Relaxed surfaces of Zr5Al5Sn3In7 (F222)

Miller indices refer to the conventional cell with roughly a = 5.8 Å, b = 28.9 Å, c = 9.5 Å. A slab's termination, or an adsorbate's site, needn't be the most stable one. Unless it was free, the lattice is the bulk crystal's, which may come from another functional.

A (101) slab (25 Al, 35 In, 15 Sn and 25 Zr atoms), relaxed in LDA:
100
Lattice="5.5046 0 0 0 28.9918 0 0 0 24.8542" pbc="T T F"
Sn 4.257 1.485 7.306
Sn 4.261 7.307 7.314
Sn 4.259 13.105 7.303
In 4.265 15.981 7.299
In 4.282 21.74 7.323
In 4.292 27.532 7.28
In 4.266 4.36 7.357
Al 1.491 5.733 7.425
In 4.27 10.179 7.352
Al 1.524 11.537 7.418
Al 1.51 17.408 7.381
In 4.282 18.899 7.382
Al 1.495 23.233 7.386
In 4.284 24.682 7.384
Al 1.592 28.973 7.355
Zr 1.614 2.86 7.628
Zr 1.617 8.651 7.63
Zr 1.612 14.478 7.655
Zr 1.613 20.319 7.662
Zr 1.621 26.124 7.657
In 0.298 1.471 9.915
Al 3.189 2.921 9.926
In 0.316 4.361 9.935
In 0.291 7.239 9.927
Al 3.19 8.731 9.927
In 0.322 10.129 9.933
In 0.294 12.999 9.921
Al 3.199 14.482 9.926
Sn 0.302 15.932 9.92
In 0.315 18.827 9.942
Sn 0.299 21.738 9.925
Zr 3.076 23.148 9.945
In 0.324 24.639 9.941
Sn 0.305 27.557 9.908
Zr 3.065 5.833 9.976
Zr 3.07 11.621 9.99
Zr 3.071 17.355 9.962
Al 3.167 20.247 9.97
Al 3.185 26.058 9.958
Zr 3.076 28.982 9.973
Sn 1.823 1.439 12.427
Zr 4.575 2.86 12.427
In 1.823 4.336 12.427
Al 4.575 5.752 12.427
Sn 1.823 7.255 12.427
Zr 4.575 8.661 12.427
In 1.823 10.145 12.427
Al 4.575 11.563 12.427
Sn 1.823 13.068 12.427
Zr 4.575 14.494 12.427
In 1.823 15.969 12.427
Al 4.575 17.423 12.427
In 1.823 18.862 12.427
Zr 4.575 20.327 12.427
In 1.823 21.735 12.427
Al 4.575 23.235 12.427
In 1.823 24.627 12.427
Zr 4.575 26.12 12.427
In 1.823 27.496 12.427
Al 4.575 28.988 12.427
In 3.348 1.471 14.939
Al 0.457 2.921 14.929
In 3.33 4.361 14.919
Zr 0.581 5.833 14.878
In 3.355 7.239 14.928
Al 0.456 8.731 14.927
In 3.324 10.129 14.921
Zr 0.576 11.621 14.864
In 3.352 12.999 14.933
Al 0.447 14.482 14.929
Sn 3.344 15.932 14.934
Zr 0.575 17.355 14.893
In 3.331 18.827 14.912
Al 0.479 20.247 14.884
Sn 3.347 21.738 14.929
Zr 0.57 23.148 14.909
In 3.322 24.639 14.913
Al 0.461 26.058 14.896
Sn 3.341 27.557 14.947
Zr 0.57 28.982 14.881
Zr 2.032 2.86 17.226
Zr 2.029 8.651 17.224
Zr 2.034 14.478 17.199
Zr 2.034 20.319 17.192
Zr 2.025 26.124 17.197
Al 2.155 5.733 17.429
Al 2.122 11.537 17.437
Sn 4.894 1.485 17.548
In 4.885 4.36 17.497
Sn 4.889 7.307 17.54
In 4.881 10.179 17.502
Al 2.136 17.408 17.473
In 4.868 18.899 17.472
In 4.868 21.74 17.532
Al 2.151 23.233 17.469
In 4.867 24.682 17.47
Al 2.054 28.973 17.5
Sn 4.892 13.105 17.552
In 4.886 15.981 17.555
In 4.858 27.532 17.574

A (051) slab (25 Al, 35 In, 15 Sn and 25 Zr atoms), relaxed in LDA:
100
Lattice="5.7948 0 0 0 27.5274 0 0 0 24.9402" pbc="T T F"
Sn 4.413 10.084 7.338
In 1.511 21.097 7.318
Sn 4.396 26.593 7.345
Al 2.846 1.898 7.43
In 1.41 4.572 7.366
In 4.371 4.607 7.425
In 1.487 10.132 7.387
Al 2.854 12.921 7.427
In 1.422 15.609 7.371
In 4.372 15.623 7.389
Sn 4.429 21.107 7.376
Al 2.871 23.907 7.404
In 1.474 26.642 7.38
Al 2.907 7.22 7.461
Al 2.915 18.314 7.456
Zr 5.759 1.922 7.655
Zr 0.008 7.457 7.726
Zr 5.766 12.948 7.65
Zr 0.022 18.469 7.712
Zr 5.783 23.955 7.71
In 4.322 0.625 9.947
Zr 2.881 8.877 9.946
In 4.327 11.636 9.933
In 1.445 11.661 9.949
In 1.441 0.651 9.964
Zr 2.892 3.428 10.046
Al 5.788 3.451 9.98
Sn 1.442 6.125 9.979
In 4.343 6.141 10.005
Al 5.781 9.053 10.002
Zr 2.897 14.44 10.035
Al 5.794 14.482 9.975
In 4.351 17.146 9.972
Sn 1.455 17.151 9.984
Zr 2.895 19.908 10.036
Al 5.791 20.054 9.968
Sn 1.455 22.652 9.961
In 4.338 22.664 10
Zr 2.887 25.404 9.991
Al 5.783 25.576 9.991
Zr 5.789 4.885 12.443
Al 2.894 10.375 12.428
In 1.445 13.146 12.442
Al 2.892 26.902 12.424
In 1.446 2.151 12.47
Sn 4.354 2.151 12.47
Al 2.892 4.928 12.517
In 1.43 7.663 12.472
In 4.343 7.659 12.464
Zr 5.791 10.431 12.485
Sn 4.352 13.155 12.457
Zr 0 15.915 12.47
Al 2.898 15.915 12.47
In 1.445 18.685 12.498
Sn 4.352 18.675 12.483
Zr 5.791 21.399 12.455
Al 2.894 21.455 12.513
In 1.43 24.167 12.468
In 4.343 24.171 12.476
Zr 5.789 26.945 12.497
Zr 2.892 0.875 14.895
Al 5.783 6.254 14.95
Zr 2.887 6.426 14.95
In 4.338 9.166 14.94
Zr 2.895 11.923 14.904
Zr 2.897 17.39 14.906
Al 5.781 22.777 14.938
In 4.343 25.689 14.936
Al 5.788 0.852 14.961
In 1.441 3.652 14.976
In 4.322 3.677 14.993
Sn 1.455 9.179 14.979
Al 5.791 11.776 14.973
Sn 1.455 14.679 14.956
In 4.351 14.684 14.969
Al 5.794 17.348 14.965
In 1.445 20.17 14.992
In 4.327 20.194 15.007
Zr 2.881 22.953 14.994
Sn 1.442 25.706 14.961
Zr 5.783 7.875 17.23
Zr 0.022 13.362 17.229
Zr 0.008 24.373 17.214
Zr 5.759 2.381 17.285
Zr 5.766 18.883 17.29
Al 2.846 2.405 17.511
Al 2.871 7.923 17.536
Al 2.915 13.517 17.484
Al 2.854 18.909 17.513
Al 2.907 24.61 17.479
In 4.371 27.223 17.515
In 1.474 5.188 17.56
Sn 4.396 5.238 17.595
In 1.511 10.733 17.622
Sn 4.429 10.723 17.564
In 1.422 16.221 17.569
In 4.372 16.207 17.551
In 1.487 21.699 17.554
Sn 4.413 21.747 17.602
In 1.41 27.258 17.574

A (111) slab (15 Al, 21 In, 9 Sn and 15 Zr atoms), relaxed in LDA with the first 24 atoms held:
60
Lattice="5.5046 0 0 -1.5251 14.7037 0 0 0 29.3228" pbc="T T F"
In 4.277 3.869 11.871
Al 1.525 5.265 12.108
Sn 4.277 6.733 12.357
Zr 1.525 8.131 12.595
In 4.277 9.597 12.844
Al 1.525 10.984 13.08
Sn -1.227 12.467 13.332
Zr 1.525 13.878 13.572
In 0.298 0.651 13.823
Al 3.05 2.069 14.064
In 0.298 3.484 14.304
Zr 3.05 4.922 14.549
In 0.298 6.32 14.786
Al 3.05 7.788 15.036
In 0.298 9.156 15.268
Zr 3.05 10.64 15.52
In 0.298 11.989 15.75
Al 3.05 13.465 16.001
Sn 1.823 0.173 16.24
Zr 4.575 1.587 16.481
In 1.823 3.043 16.728
Al 4.575 4.439 16.965
Sn 1.823 5.907 17.215
Zr 4.575 7.306 17.453
Sn 1.26 7.574 7.443
In 1.19 10.429 7.84
Zr 4.065 8.935 7.902
Al 3.966 11.804 8.129
Sn 1.199 13.334 8.278
In 2.732 1.469 8.782
Zr -1.442 14.663 8.871
Al -0.068 2.913 9.103
In 2.718 4.344 9.307
Zr 0.05 5.797 9.763
In 2.808 7.123 9.859
Al 0.191 8.634 10.128
In 2.778 9.998 10.382
Zr 0.016 11.465 10.698
In 2.741 12.822 10.842
Al 0.144 14.29 11.11
Sn 4.283 1.017 11.34
Zr 1.549 2.412 11.622
In 1.816 8.77 17.726
Al 4.446 10.167 17.942
Sn 1.823 11.639 18.255
Zr -0.96 13.047 18.409
In 1.83 14.491 18.749
Al 0.465 1.203 18.931
In 3.379 2.649 19.077
Zr 0.611 4.078 19.331
In 3.484 5.528 19.855
Al 0.634 7.001 19.987
Zr 0.506 9.872 20.218
In 3.345 8.414 20.279
In 3.327 11.226 20.858
Al 0.48 12.624 21.015
Zr 2.03 0.794 21.172
Sn 3.345 14.163 21.372
Al 2.443 3.582 21.521
In 4.945 2.393 21.622

A (010) slab (10 Al, 14 In, 6 Sn and 10 Zr atoms), relaxed in LDA:
40
Lattice="5.7948 0 0 0 9.3606 0 0 0 29.4959" pbc="T T F"
Al 2.897 0 7.544
Zr 0 0 7.818
Sn 4.397 2.353 8.835
Sn 1.397 7.008 8.835
In 1.48 2.35 8.895
In 4.315 7.011 8.895
Al 2.897 4.68 10.094
Zr 0 4.68 10.395
Zr 2.897 0 10.527
Al 0 0 10.561
In 1.447 2.337 11.836
In 4.333 2.342 11.798
In 1.461 7.019 11.798
In 4.348 7.023 11.836
Al 0 4.68 13.225
Al 2.897 0 13.325
Zr 2.897 4.68 13.268
Zr 0 0 13.398
In 1.461 2.34 14.748
Sn 4.36 2.34 14.748
Sn 1.435 7.02 14.748
In 4.333 7.02 14.748
Zr 0 4.68 16.097
Zr 2.897 0 16.228
Al 2.897 4.68 16.171
Al 0 0 16.271
In 1.447 2.343 17.66
In 4.333 2.339 17.698
In 1.461 7.022 17.698
In 4.348 7.018 17.66
Al 0 4.68 18.935
Zr 2.897 4.68 18.969
Zr 0 0 19.101
Al 2.897 0 19.402
In 1.48 2.33 20.601
In 4.315 7.03 20.601
Sn 4.397 2.328 20.661
Sn 1.397 7.033 20.661
Zr 0 4.68 21.678
Al 2.897 4.68 21.952
